Relaxed structures from a DFT study of gaseous MoCl(CO)4; name: tetracarbonylchloromolybdenum

They can include metastable forms and fragments. An ion may have rearranged or come apart. Learned potentials proposed many of the starting structures.

The neutral form of MoCl(CO)4 (4 C, 1 Cl, 1 Mo and 4 O atoms, doublet), relaxed in ωB97X-D3(BJ):
10
pbc="F F F"
Mo 0.168 0.406 0.234
Cl 1.376 2.002 1.443
C 1.639 -0.975 0.643
O 2.408 -1.787 0.824
C -1.069 -1.066 0.738
O -1.753 -1.914 1.078
C 0.316 -0.298 -1.618
O 0.457 -0.687 -2.681
C -1.357 1.797 -0.206
O -2.186 2.522 -0.455

The cation of MoCl(CO)4 (4 C, 1 Cl, 1 Mo and 4 O atoms, charge +1, singlet), relaxed in ωB97X-D3(BJ):
10
pbc="F F F"
Mo 0.459 0.473 0.571
Cl 1.596 2.329 1.037
C 1.019 -1.468 0.171
O 1.393 -2.507 -0.046
C -1.013 -0.774 1.367
O -1.812 -1.405 1.842
C 0.81 0.417 -1.4
O 1.016 0.428 -2.506
C -1.263 1.061 -0.276
O -2.205 1.446 -0.76

The anion of MoCl(CO)4 (4 C, 1 Cl, 1 Mo and 4 O atoms, charge -1, singlet), relaxed in ωB97X-D3(BJ):
10
pbc="F F F"
Mo 0.42 -0.262 -0.329
Cl 2.162 -1.353 -1.684
C 0.016 -1.941 0.752
O -0.313 -2.805 1.43
C 0.622 1.543 -1.251
O 0.628 2.607 -1.678
C 0.311 0.71 1.324
O 0.261 1.299 2.327
C -1.478 0.02 -0.413
O -2.629 0.182 -0.478
